Relaxed point defects in HgCdOSe (Pca21)

Each is one defect in a periodic cell, named by the atoms that it adds and removes. Nearby atoms may have rearranged, and its site needn't be the most stable one. Unless it was free, the lattice is the bulk crystal's, which may come from another functional.

One O vacancy (Cd16Hg16O15Se16, charge +2), loosely relaxed in r2SCAN:
63
Lattice="-6.7013 -7.9675 6.4333 6.7013 -7.9675 6.4333 -6.7013 7.9675 6.4333" pbc="T T T"
O 0.557 -3.011 2.902
Se -2.671 -1.225 2.872
O -2.872 3.157 2.853
Hg 0.117 -0.862 3.186
Cd -0.846 -4.403 3.937
Cd 2.442 -3.464 3.961
Se -3.609 1.313 5.808
O -3.73 -3.2 5.871
Se -0.179 -1.294 5.936
Se 2.858 -6.646 6.011
Se -3.793 -6.712 6.068
O -0.577 -4.795 6.082
Hg -2.81 -1.127 6.078
Hg 0.088 -6.929 6.235
Hg -6.496 -6.895 6.393
Hg -6.185 1.181 6.405
Cd -5.761 -3.267 6.476
Cd -2.51 -4.566 7.138
Cd 0.879 -3.524 7.161
Cd -5.906 4.674 7.161
Se -3.085 -1.409 8.916
Se 0.255 -6.846 8.991
Se -2.999 -9.319 9.149
Se -6.193 -6.348 9.106
Se -6.036 1.658 9.106
O 0.559 -11.191 9.316
O -2.684 -4.752 9.327
O 0.629 -3.3 9.312
O -9.421 3.113 9.319
Hg 2.796 -6.893 9.44
O -2.846 3.125 9.422
Hg -7.491 -0.366 9.463
Hg -3.467 -6.841 9.599
Hg -0.43 -1.323 9.609
Hg -3.475 0.945 9.834
Hg -0.419 -9.194 9.896
Cd 2.603 -11.296 10.079
Cd -0.872 -12.588 10.303
Cd -0.683 -4.762 10.339
Cd 2.528 -3.411 10.431
Cd -3.651 -3.292 10.632
Cd -7.961 -5.196 10.679
Se -7.071 -1.396 12.022
Se -3.804 -6.601 12.314
Se -0.532 -1.325 12.335
O -0.554 -12.727 12.485
O -3.888 -11.197 12.547
O -0.508 -4.759 12.507
Se -0.559 -9.144 12.585
O -10.648 -3.223 12.585
Hg -3.449 -9.061 12.748
O -7.366 -4.775 12.703
O -3.884 -3.225 12.741
Hg -9.635 -1.183 12.851
Hg -6.4 -6.808 13.094
Hg -3.126 -1.065 13.112
Cd -5.937 -3.311 13.549
Cd -2.437 -12.538 13.595
Cd -2.403 -4.715 13.61
Cd -9.333 -4.6 13.722
Se -3.142 -9.274 15.512
Se -6.388 -6.803 15.739
Hg -3.777 -6.815 16.251

One Se vacancy (Cd16Hg16O16Se15, charge +2), loosely relaxed in r2SCAN:
63
Lattice="-6.7013 -7.9675 6.4333 6.7013 -7.9675 6.4333 -6.7013 7.9675 6.4333" pbc="T T T"
O 0.63 -3.384 2.853
Hg -0.835 -1.798 3.103
Cd 2.515 -3.373 3.986
Se -0.416 -1.29 5.768
Se 2.935 -6.58 5.911
Se -3.845 1.339 6.018
Se -3.914 -6.628 6.069
O -0.552 -4.78 6.096
O -3.894 -3.162 6.087
Hg -3.037 -1.077 6.446
Hg -6.583 1.057 6.363
Hg 0.29 -6.877 6.469
Cd -2.492 -4.553 7.086
Cd -5.821 -3.337 7.109
Cd 0.786 -3.324 7.119
Cd -5.761 4.465 7.109
Se -2.927 -9.324 9.1
Se 3.508 -9.099 9.073
Se -6.113 1.229 9.052
Se 0.388 -6.658 9.164
Se -2.843 -1.363 9.162
O 0.621 -11.195 9.327
O -2.734 -4.771 9.282
O -9.373 -4.658 9.31
O -6.073 -3.318 9.295
O 0.596 -3.176 9.304
O -9.409 3.239 9.335
O -2.757 3.242 9.348
Hg -3.118 -6.88 9.534
Hg -6.845 -1.143 9.628
Hg -3.435 1.098 9.633
Hg -0.197 -9.12 9.673
Hg -0.19 -1.081 9.714
Hg 3.032 -6.625 9.796
Cd 2.548 -3.249 10.302
Cd -0.814 -12.529 10.364
Cd 2.565 -11.342 10.364
Cd -0.803 -4.509 10.372
Cd -4.155 -3.43 10.369
Cd -7.453 3.077 10.356
Cd -7.626 -4.249 10.499
Se -3.86 -6.556 12.199
Se -7.151 -1.325 12.339
Se -0.554 -9.346 12.363
O -0.581 -4.771 12.532
O -10.571 -3.202 12.479
O -3.903 -3.196 12.538
Se -0.463 -1.354 12.5
O -0.541 -12.761 12.573
O -3.947 -11.102 12.573
O -7.273 -4.733 12.555
Hg 0.014 -14.842 12.68
Hg -3.226 -1.086 12.719
Hg -6.503 -6.843 12.821
Hg -9.83 -1.085 12.813
Hg -3.264 -8.96 12.875
Cd -2.512 -12.457 13.565
Cd -9.211 -4.576 13.607
Cd -2.532 -4.642 13.58
Cd -5.841 -3.36 13.589
Se -6.249 -6.631 15.55
Se -2.845 -9.181 15.56
Hg -3.616 -6.799 16.21

One Hg vacancy (Cd16Hg15O16Se16, charge -2), relaxed in r2SCAN:
63
Lattice="-6.7013 -7.9675 6.4333 6.7013 -7.9675 6.4333 -6.7013 7.9675 6.4333" pbc="T T T"
O 0.597 -3.197 2.846
O -2.752 3.202 2.887
Hg -0.152 -1.046 3.127
Cd -0.799 -4.55 3.918
Cd 2.538 -3.385 3.894
Se -0.474 -1.321 5.841
Se 2.897 -6.749 5.95
Se -4.096 -6.617 5.973
Se -3.787 1.314 5.957
O -0.568 -4.772 6.094
O -3.923 -3.248 6.091
O 2.705 -3.235 6.083
Hg 0.266 -6.892 6.411
Hg -3.176 -1.154 6.411
Hg -6.534 1.154 6.413
Cd -2.545 -4.763 7.071
Cd -5.855 -3.595 7.138
Cd -5.931 4.625 7.069
Cd 0.776 -3.322 7.152
Se -6.32 -6.617 8.802
Se 0.448 -6.673 9.142
Se -2.816 -1.299 9.133
Se 3.795 -9.291 9.181
Se -2.922 -9.224 9.199
Se -6.242 1.304 9.173
O 0.577 -11.189 9.265
O -2.759 -4.754 9.273
O -6.081 -3.235 9.312
O 0.617 -3.21 9.334
O -9.443 3.226 9.318
O -2.757 3.206 9.28
Hg -6.906 -1.162 9.636
Hg -0.257 -9.111 9.689
Hg 3.128 -6.851 9.654
Hg -3.839 -6.784 9.69
Hg -3.553 1.118 9.666
Hg -10.215 1.113 9.831
Hg -0.178 -1.101 9.905
Cd 2.491 -11.364 10.342
Cd -7.448 -4.736 10.313
Cd -0.832 -4.598 10.311
Cd -4.123 -3.333 10.324
Cd -0.798 -12.639 10.354
Cd 2.576 -3.355 10.353
Se -0.347 -9.263 12.418
Se -3.79 -6.709 12.384
Se -7.302 -1.314 12.36
O -0.744 -12.438 12.457
O -7.254 -4.768 12.503
O -0.629 -4.757 12.504
O -10.627 -3.2 12.538
O -3.929 -3.196 12.509
Se -0.219 -1.093 12.533
Hg -3.026 -9.17 12.815
Hg -6.481 -6.889 12.924
Hg -2.81 -1.183 12.873
Hg -10.018 -1.027 12.932
Cd -9.19 -4.564 13.544
Cd -5.886 -3.301 13.511
Cd -2.555 -12.625 13.55
Cd -2.567 -4.613 13.571
Se -2.891 -9.262 15.546
Se -6.213 -6.67 15.566

One Hg vacancy (Cd16Hg15O16Se16, charge -1, atomic moments summing to 0.7 μB), loosely relaxed in r2SCAN:
63
Lattice="-6.7013 -7.9675 6.4333 6.7013 -7.9675 6.4333 -6.7013 7.9675 6.4333" pbc="T T T"
Se -2.844 -1.304 2.747
O 0.588 -3.197 2.837
O -2.715 3.173 2.884
Hg -0.092 -1.021 3.049
Cd -0.802 -4.552 3.913
Cd 2.526 -3.415 3.889
Se -0.455 -1.311 5.756
Se 2.924 -6.769 5.916
Se -3.785 1.302 5.949
Se -4.249 -6.658 6.06
O -0.641 -4.797 6.099
O -3.916 -3.251 6.077
O 2.685 -3.268 6.09
Hg 0.333 -6.869 6.402
Hg -3.167 -1.157 6.391
Hg -6.535 1.17 6.457
Cd -2.609 -4.798 7.097
Cd -5.86 -3.504 7.129
Cd 0.732 -3.342 7.128
Cd -5.909 4.633 7.056
Se -6.168 -6.607 8.658
Se 0.435 -6.674 9.144
Se -2.799 -1.312 9.111
Se -2.949 -9.213 9.238
Se -6.221 1.303 9.208
O 0.579 -11.168 9.258
O -2.763 -4.764 9.304
O -6.073 -3.207 9.317
O 0.64 -3.231 9.317
O -2.746 3.21 9.26
O -9.481 3.197 9.36
Hg -3.489 1.108 9.627
Hg -0.287 -9.1 9.682
Hg 3.063 -6.864 9.666
Hg -6.915 -1.137 9.666
Hg -3.801 -6.772 9.856
Hg -0.161 -1.147 9.883
Cd 2.493 -11.305 10.33
Cd -7.418 -4.718 10.258
Cd -0.824 -4.586 10.323
Cd -4.113 -3.31 10.329
Cd -0.815 -12.572 10.376
Cd 2.591 -3.391 10.361
Se -0.357 -9.22 12.421
O -7.232 -4.783 12.45
Se -7.301 -1.296 12.382
O -0.725 -12.441 12.481
Se -3.791 -6.745 12.494
O -0.635 -4.748 12.515
O -10.606 -3.198 12.535
O -3.924 -3.195 12.518
Se -0.252 -1.124 12.483
Hg -3.017 -9.238 12.852
Hg -6.518 -6.898 12.916
Hg -2.802 -1.193 12.869
Hg -9.936 -1.024 12.974
Cd -2.553 -12.653 13.544
Cd -9.171 -4.565 13.518
Cd -5.888 -3.321 13.507
Cd -2.554 -4.592 13.594
Se -2.9 -9.229 15.638
Se -6.307 -6.67 15.572
Hg -3.667 -6.823 16.126

One Cd vacancy (Cd15Hg16O16Se16, charge -2), relaxed in r2SCAN:
63
Lattice="-6.7013 -7.9675 6.4333 6.7013 -7.9675 6.4333 -6.7013 7.9675 6.4333" pbc="T T T"
O 0.537 -3.251 2.902
O -2.799 3.216 2.88
Hg -0.245 -1.123 3.278
Cd -0.937 -4.521 4.025
Cd 2.478 -3.403 3.951
O -3.469 -3.194 5.772
Se 2.875 -6.657 5.926
Se -3.867 1.309 5.937
Se -3.779 -6.653 5.977
Se -0.488 -1.272 5.963
O -0.541 -4.748 6.154
Hg -3.419 -1.146 6.228
Hg 0.199 -6.855 6.44
Hg -6.469 -6.647 6.367
Cd 0.836 -3.282 7.13
Cd -2.538 -4.531 7.162
Cd -5.889 4.551 7.166
Se 3.774 -9.292 9.111
Se -6.309 -6.65 9.118
Se -2.893 -1.291 9.052
Se -6.373 1.326 9.135
O 0.522 -11.177 9.219
Se -2.959 -9.28 9.213
Se 0.435 -6.684 9.167
Se -9.499 -1.347 9.163
O -2.865 3.206 9.25
O -2.727 -4.761 9.322
O 0.581 -3.174 9.315
O -9.478 3.185 9.289
Hg -6.612 -1.158 9.503
Hg 3.133 -6.853 9.629
Hg -3.674 -6.81 9.64
O -6.12 -3.191 9.616
Hg -3.687 1.108 9.642
Hg -0.299 -1.068 9.686
Hg -0.308 -9.1 9.787
Cd -0.894 -12.576 10.232
Cd 2.399 -11.419 10.272
Cd -0.783 -4.592 10.33
Cd -4.111 -3.345 10.333
Cd 2.519 -3.315 10.341
Cd -7.561 -4.586 10.373
O -0.735 -12.729 12.354
Se -3.71 -6.72 12.37
Se -7.239 -1.278 12.355
Se -0.329 -1.246 12.41
O -3.926 -11.174 12.536
Se -0.205 -9.437 12.477
O -0.583 -4.786 12.521
O -10.663 -3.241 12.533
O -3.887 -3.191 12.534
O -7.271 -4.784 12.559
Hg 0.017 -6.916 12.761
Hg -3.003 -1.094 12.843
Hg -2.865 -9.153 12.875
Hg -6.39 -6.858 12.899
Hg -9.872 -1.141 12.923
Cd -9.222 -4.634 13.53
Cd -5.887 -3.279 13.469
Cd -2.471 -12.526 13.579
Cd -2.54 -4.61 13.56
Se -6.16 -6.642 15.602
Hg -3.459 -6.907 16.12

One interstitial O atom (Cd16Hg16O17Se16, charge -2), loosely relaxed in r2SCAN:
65
Lattice="-6.7013 -7.9675 6.4333 6.7013 -7.9675 6.4333 -6.7013 7.9675 6.4333" pbc="T T T"
O -2.792 3.222 2.843
O 0.551 -3.337 2.925
Hg -0.51 -1.393 3.318
Cd 2.506 -3.328 3.922
Cd -4.07 4.679 3.924
Cd -0.96 -4.666 3.984
Se -3.633 -6.693 5.721
Se 2.865 -6.691 5.946
Se -3.776 1.385 5.906
O -3.89 -3.093 5.97
Se -0.497 -1.352 6.049
O -0.678 -4.726 6.158
Hg -3.233 -1.052 6.386
Hg 0.165 -6.78 6.542
Hg -6.475 1.053 6.463
Hg -6.078 -6.609 6.819
Cd -2.654 -4.521 7.243
Cd 0.816 -3.403 7.17
Cd -5.829 -3.336 7.212
Cd -5.862 4.644 7.18
O -4.661 -4.926 8.174
Se 3.628 -9.348 8.964
O 0.52 -11.201 9.225
Se -3.041 -9.132 9.159
Se 0.531 -6.695 9.232
Se -2.935 -1.26 9.18
Se -6.236 1.405 9.161
O -9.522 3.219 9.242
O 0.7 -3.141 9.339
Se -6.615 -6.88 9.434
O -6.257 -3.009 9.44
Hg -3.67 -6.614 9.468
O -2.366 -4.662 9.471
Hg -0.347 -9.117 9.555
Hg 3.244 -6.875 9.572
Hg -0.258 -1.105 9.702
Hg -3.526 1.192 9.665
Hg -6.823 -0.956 9.779
Cd -4.199 -3.576 10.111
Cd 2.451 -11.338 10.299
Cd -7.556 -4.505 10.316
Cd -0.787 -12.587 10.4
Cd -0.544 -4.57 10.5
Se -0.405 -9.326 12.32
Se -3.771 -6.67 12.287
O -3.913 -3.251 12.35
Se -0.276 -1.161 12.432
O -0.582 -12.69 12.547
O -3.959 -11.197 12.527
O -7.253 -4.728 12.492
Se -7.161 -1.266 12.495
O -10.609 -3.245 12.559
Hg -2.965 -1.193 12.602
Hg -6.456 -6.856 12.684
O -0.514 -4.783 12.666
Hg -3.099 -9.104 12.822
Hg -9.887 -1.14 12.829
Cd -2.521 -12.588 13.529
Cd -2.544 -4.591 13.499
Cd -5.788 -3.361 13.484
Cd -9.139 -4.588 13.599
Se -2.812 -9.258 15.523
Se -6.359 -6.632 15.461
O -9.443 -4.675 15.766
Hg -3.739 -6.868 15.899

One interstitial Hg atom (Cd16Hg17O16Se16, charge +2), loosely relaxed in r2SCAN:
65
Lattice="-6.7013 -7.9675 6.4333 6.7013 -7.9675 6.4333 -6.7013 7.9675 6.4333" pbc="T T T"
O 0.659 -3.289 2.849
Hg -0.313 -1.338 3.264
Cd -0.729 -4.728 3.877
Cd 2.582 -3.408 3.924
Se 2.85 -6.611 5.865
Se -3.839 1.443 5.857
Se -3.93 -6.486 6.035
Se -0.518 -1.345 5.95
O -0.535 -4.777 6.055
O -3.959 -3.115 6.077
Hg -3.296 -0.997 6.322
Hg 0.186 -6.914 6.436
Hg -6.522 1.116 6.386
Cd -2.425 -4.394 7.034
Cd 0.854 -3.407 7.11
Cd -5.914 -3.283 7.094
Cd -5.866 4.576 7.104
Se -2.632 -9.601 8.925
Se -2.778 -1.282 9.005
Se 3.723 -9.22 9.143
Se -6.816 -6.739 9.111
Se 0.454 -6.59 9.126
Hg -4.562 -5.813 9.065
Se -6.121 1.301 9.05
O -2.847 -4.587 9.219
O 0.662 -11.159 9.302
O -9.504 -4.63 9.266
O -6.065 -3.211 9.296
O 0.513 -3.214 9.271
O -2.73 3.171 9.3
O -9.388 3.254 9.294
Se -9.576 -1.227 9.465
Hg 0.146 -9.051 9.585
Hg 3.201 -6.746 9.591
Hg -0.088 -1.062 9.559
Hg -3.402 1.088 9.604
Hg -6.799 -1.058 9.686
Cd -0.802 -12.487 10.316
Cd -0.916 -4.58 10.317
Cd 2.59 -11.371 10.352
Cd -7.624 -4.354 10.376
Cd 2.407 -3.401 10.356
Cd -4.139 -3.019 10.406
Hg -3.103 -7.858 10.587
Se -0.558 -9.266 12.304
Se -7.242 -1.35 12.343
Se -0.467 -1.348 12.284
O -0.577 -12.7 12.502
O -3.934 -11.142 12.518
O -7.313 -4.727 12.514
O -0.594 -4.735 12.472
O -10.639 -3.116 12.501
Se -3.927 -6.657 12.557
O -3.92 -3.157 12.554
Hg -0.023 -14.822 12.653
Hg -6.824 -6.847 12.743
Hg -10.046 -0.969 12.782
Hg -3.124 -1.033 12.891
Hg -3.118 -9.171 13.337
Cd -2.537 -12.568 13.518
Cd -2.487 -4.524 13.55
Cd -5.873 -3.356 13.54
Cd -9.258 -4.496 13.573
Se -6.228 -6.583 15.49
Hg -3.617 -6.729 16.145

One interstitial Cd atom (Cd17Hg16O16Se16, charge +2), loosely relaxed in r2SCAN:
65
Lattice="-6.7013 -7.9675 6.4333 6.7013 -7.9675 6.4333 -6.7013 7.9675 6.4333" pbc="T T T"
O 0.622 -3.232 2.906
Hg -0.851 -1.581 3.28
Hg -3.395 1.246 3.295
Cd -0.708 -4.764 3.948
Cd 2.553 -3.422 3.946
Cd -4.11 -3.54 3.997
Se -0.45 -1.318 5.911
Se -3.812 1.314 5.934
Se -3.834 -6.647 6.034
Se 2.941 -6.633 5.965
O -0.545 -4.778 6.126
O -3.875 -3.217 6.138
Hg -6.567 1.122 6.353
Hg 0.292 -6.868 6.511
Hg -3.181 -1.101 6.499
Cd 0.867 -3.398 7.12
Cd -5.86 -3.32 7.105
Cd -2.469 -4.59 7.192
Cd -5.824 4.591 7.175
Se -6.068 1.355 9.048
Se 3.4 -9.217 9.057
Se -6.997 -6.723 9.077
Se -9.406 -1.273 9.13
Se -2.803 -9.292 9.187
Se -2.757 -1.323 9.184
O 0.669 -11.185 9.321
Hg -4.876 -7.919 9.251
Se 0.349 -6.562 9.253
O -9.448 -4.645 9.303
O -6.016 -3.16 9.289
O 0.697 -3.017 9.264
O -9.357 3.2 9.342
O -2.725 3.221 9.307
O -2.559 -4.677 9.371
Hg -0.046 -0.871 9.492
Hg 0.369 -9.064 9.682
Hg -6.697 -1.022 9.66
Hg -3.412 1.097 9.69
Hg -10.158 1.083 9.771
Cd -2.19 -6.737 10.095
Cd -0.784 -12.558 10.314
Cd -4.117 -3.446 10.338
Cd -7.514 -4.339 10.36
Cd 2.594 -3.216 10.355
Cd -0.791 -3.975 10.515
Se -3.799 -6.639 12.188
Se -0.484 -9.288 12.291
Se -0.394 -1.354 12.264
Se -7.077 -1.326 12.365
O -0.542 -12.698 12.488
O -3.901 -11.149 12.536
O -7.264 -4.714 12.507
O -10.603 -3.177 12.54
O -3.868 -3.24 12.513
O -0.571 -4.718 12.56
Hg 0.133 -14.81 12.736
Hg -6.708 -6.829 12.655
Hg -3.06 -1.139 12.723
Hg -9.722 -1.108 12.813
Hg -3.222 -9.029 12.91
Cd -2.469 -12.505 13.551
Cd -2.539 -4.684 13.591
Cd -9.224 -4.593 13.562
Cd -5.791 -3.407 13.568
Se -6.047 -6.467 15.388

O in place of one Hg atom (Cd16Hg15O17Se16, charge +2), loosely relaxed in r2SCAN:
64
Lattice="-6.7013 -7.9675 6.4333 6.7013 -7.9675 6.4333 -6.7013 7.9675 6.4333" pbc="T T T"
Se -2.741 -1.231 2.634
O 0.697 -3.294 2.911
O -2.721 3.233 2.916
Hg -0.014 -1.124 3.046
Cd -0.773 -4.611 3.934
Cd 2.596 -3.492 4.036
Se -0.452 -1.232 5.689
Se 2.873 -6.575 5.87
Se -3.828 1.324 5.953
O -0.724 -4.733 6.125
O -3.936 -3.199 6.067
Se -4.233 -6.837 6.321
Hg -3.139 -1.103 6.407
Hg -6.562 1.265 6.394
O 6.069 -7.647 6.503
Hg 0.267 -6.762 6.507
Cd -2.641 -4.599 7.148
Cd -5.894 -3.339 7.096
Cd 0.694 -3.267 7.089
Cd -5.68 4.486 7.213
Se -6.158 -7.016 7.688
Se -2.788 -1.397 9.099
Se -6.144 1.371 9.118
Se -2.944 -9.373 9.161
Se 0.452 -6.683 9.19
O -2.817 -4.833 9.331
O -6.093 -3.226 9.313
O 0.567 -3.152 9.28
Se -9.561 -1.257 9.3
O -9.444 3.243 9.332
O -2.694 3.168 9.348
O 0.617 -11.165 9.361
Hg -6.794 -1.054 9.551
Hg -3.424 1.045 9.601
Hg 3.138 -6.842 9.719
Hg -0.266 -9.126 9.755
Hg -3.14 -6.957 9.771
Hg -0.117 -1.02 9.782
Cd 2.59 -11.212 10.315
Cd -0.815 -4.55 10.279
Cd 2.471 -3.395 10.328
Cd -4.163 -3.365 10.372
Cd -0.752 -12.615 10.461
Cd -7.652 -4.226 10.469
Se -7.077 -1.255 12.324
Se -0.49 -9.15 12.446
Se -3.779 -6.613 12.388
Se -0.588 -1.482 12.435
O -7.265 -4.733 12.527
O -0.574 -4.549 12.478
O -10.563 -3.257 12.489
O -0.654 -12.529 12.568
O -4.001 -11.159 12.627
O -3.987 -3.175 12.557
Hg -9.654 -1.172 12.839
Hg -3.483 -1.045 12.848
Hg -6.481 -6.842 12.862
Hg -3.158 -9.096 12.977
Cd -2.507 -12.543 13.602
Cd -9.192 -4.643 13.613
Cd -2.495 -4.482 13.562
Cd -5.921 -3.365 13.637
Se -6.19 -6.613 15.554
Hg -3.483 -6.782 15.871

O in place of one Hg atom (Cd16Hg15O17Se16, charge -2), relaxed in r2SCAN:
64
Lattice="-6.7013 -7.9675 6.4333 6.7013 -7.9675 6.4333 -6.7013 7.9675 6.4333" pbc="T T T"
O 0.635 -3.145 2.871
O -2.735 3.179 2.889
Hg -0.089 -0.98 3.057
Cd -0.78 -4.498 3.919
Cd 2.592 -3.396 3.9
Se -0.445 -1.33 5.793
Se 2.831 -6.69 5.918
Se -3.779 1.332 5.939
Se -4.112 -6.621 5.985
O 6.138 -7.45 6.13
O -0.592 -4.766 6.093
O 2.755 -3.283 6.089
O -3.899 -3.244 6.077
Hg 0.198 -6.888 6.415
Hg -3.138 -1.139 6.372
Hg -6.525 1.311 6.424
Cd -2.562 -4.777 7.085
Cd -5.807 -3.573 7.146
Cd 0.812 -3.356 7.102
Cd -5.881 4.816 7.109
Se -6.199 -6.55 8.836
Se 3.85 -9.293 9.148
Se 0.444 -6.721 9.139
Se -2.866 -1.329 9.084
Se -2.892 -9.229 9.21
Se -6.236 1.347 9.189
O 0.574 -11.244 9.325
O -2.726 -4.752 9.289
O 0.665 -3.259 9.288
O -6.089 -3.221 9.311
O -9.415 3.237 9.318
O -2.721 3.174 9.297
Hg -6.876 -1.133 9.599
Hg -3.522 1.092 9.625
Hg 3.116 -6.867 9.655
Hg -0.148 -1.143 9.686
Hg -0.247 -9.168 9.766
Hg -3.775 -6.793 9.815
Hg -10.147 1.12 9.865
Cd 2.52 -11.352 10.334
Cd -7.442 -4.728 10.318
Cd -0.785 -4.619 10.289
Cd -4.134 -3.371 10.323
Cd -0.761 -12.793 10.417
Cd 2.604 -3.361 10.354
Se -0.656 -1.169 12.308
O -0.769 -12.211 12.443
Se -7.258 -1.343 12.357
Se -0.265 -9.146 12.483
Se -3.707 -6.765 12.474
O -7.291 -4.808 12.505
O -0.594 -4.564 12.501
O -4.033 -3.315 12.52
O -10.624 -3.159 12.537
Hg -2.919 -9.263 12.839
Hg -6.435 -6.901 12.88
Hg -3.327 -1.181 12.888
Hg -9.923 -0.988 12.951
Cd -2.487 -12.703 13.569
Cd -9.222 -4.562 13.554
Cd -2.539 -4.589 13.575
Cd -5.964 -3.39 13.583
Se -6.158 -6.69 15.535
Se -2.866 -9.266 15.569

O in place of one Hg atom (Cd16Hg15O17Se16, charge -1, atomic moments summing to 0.7 μB), loosely relaxed in r2SCAN:
64
Lattice="-6.7013 -7.9675 6.4333 6.7013 -7.9675 6.4333 -6.7013 7.9675 6.4333" pbc="T T T"
O 0.627 -3.166 2.882
O -2.743 3.179 2.911
Hg -0.101 -1.012 3.169
Cd -0.787 -4.522 3.927
Cd 2.577 -3.402 3.92
Se 2.823 -6.632 5.892
Se -0.472 -1.325 5.858
Se -4.075 -6.614 5.96
Se -3.793 1.329 5.958
O -0.588 -4.756 6.104
O -3.911 -3.224 6.08
O 6.42 -7.679 6.204
Hg 0.157 -6.877 6.42
Hg -3.185 -1.132 6.414
Hg -6.548 1.275 6.423
Cd -2.57 -4.746 7.082
Cd -5.832 -3.538 7.133
Cd 0.809 -3.36 7.131
Cd -5.817 4.669 7.148
Se -6.26 -6.615 8.793
Se 3.849 -9.305 9.123
Se 0.485 -6.677 9.129
Se -2.819 -1.323 9.136
Se -2.896 -9.24 9.206
Se -6.238 1.328 9.172
O 0.577 -11.21 9.301
O -2.745 -4.763 9.284
O -6.075 -3.231 9.309
O 0.619 -3.191 9.342
O -9.424 3.235 9.323
O -2.747 3.19 9.271
Hg -0.082 -1.094 9.516
Hg -6.886 -1.148 9.6
Hg -3.53 1.101 9.601
Hg -0.246 -9.116 9.719
Hg 3.156 -6.886 9.689
Hg -3.8 -6.803 9.731
Hg -10.101 1.109 9.84
Cd 2.515 -11.339 10.334
Cd -7.426 -4.747 10.297
Cd -0.813 -4.637 10.297
Cd -4.128 -3.37 10.328
Cd -0.814 -12.66 10.393
Cd 2.606 -3.356 10.359
Se -7.244 -1.33 12.348
Se -0.296 -9.165 12.436
Se -3.737 -6.717 12.411
Se -0.671 -1.358 12.38
O -0.758 -12.308 12.469
O -3.962 -11.219 12.536
O -7.263 -4.802 12.488
O -0.61 -4.594 12.506
O -10.606 -3.161 12.536
O -3.993 -3.239 12.525
Hg -2.952 -9.205 12.808
Hg -6.421 -6.893 12.918
Hg -3.429 -1.097 12.886
Hg -9.917 -0.985 12.951
Cd -9.187 -4.562 13.534
Cd -2.512 -12.65 13.596
Cd -2.556 -4.587 13.581
Cd -5.944 -3.378 13.56
Se -2.879 -9.275 15.536
Se -6.161 -6.634 15.591

O in place of one Cd atom (Cd15Hg16O17Se16, charge -2), loosely relaxed in r2SCAN:
64
Lattice="-6.7013 -7.9675 6.4333 6.7013 -7.9675 6.4333 -6.7013 7.9675 6.4333" pbc="T T T"
Se -2.894 -1.297 2.82
O -2.857 3.191 2.898
O 0.395 -3.232 2.951
Hg -0.095 -1.032 3.07
Cd 2.311 -3.532 4.007
Cd -1.225 -4.161 4.21
O -4.334 -3.596 5.572
O -2.903 -3.244 5.806
Se 2.931 -6.781 5.883
Se -0.168 -1.287 5.85
Se -3.546 -6.699 5.99
Se -3.939 1.244 5.97
O 2.748 -3.311 6.13
Hg -5.816 -5.667 6.169
O -0.414 -4.77 6.163
O -4.036 4.664 6.156
Hg 0.307 -6.914 6.271
Hg -2.816 -1.015 6.269
Cd -5.98 4.443 7.218
Cd 0.878 -3.333 7.273
Cd -2.263 -4.725 7.371
Se -6.366 -6.547 8.946
O 0.246 -11.122 8.997
Se -2.812 -1.302 9.041
Se 0.333 -6.704 9.077
O -3.047 3.15 9.215
Se -6.512 1.356 9.254
O -9.548 3.216 9.259
Se -3.162 -9.276 9.378
O 0.55 -3.188 9.416
O -2.72 -4.786 9.461
Hg -6.69 -1.153 9.591
Hg -3.85 1.02 9.565
Hg 2.945 -6.851 9.678
Hg -0.488 -9.069 9.773
Hg -3.879 -6.748 9.842
O -6.148 -3.171 9.771
Cd 2.201 -11.333 9.874
Hg -0.302 -1.073 9.988
Cd -4.086 -3.275 10.329
Cd -0.74 -4.664 10.434
Cd -7.601 -4.648 10.374
Cd 2.514 -3.319 10.402
O -0.879 -12.587 12.25
Se -0.249 -9.534 12.434
Se -7.504 -1.224 12.376
Se -3.713 -6.788 12.498
O -3.917 -3.15 12.545
O -0.605 -4.919 12.593
O -7.331 -4.838 12.555
Se -0.181 -1.218 12.625
Hg -2.858 -9.284 12.85
Hg -0.051 -7.051 12.89
Hg -2.803 -1.146 12.973
Hg -6.383 -6.832 13.081
Hg -10.154 -1.214 13.143
Cd -6.002 -3.182 13.253
Cd -9.282 -4.698 13.512
Cd -2.577 -4.593 13.527
Cd -2.542 -12.68 13.596
Se -2.88 -9.324 15.594
Se -6.183 -6.635 15.741
Hg -3.381 -6.88 16.019
Cd -7.764 -4.579 16.529
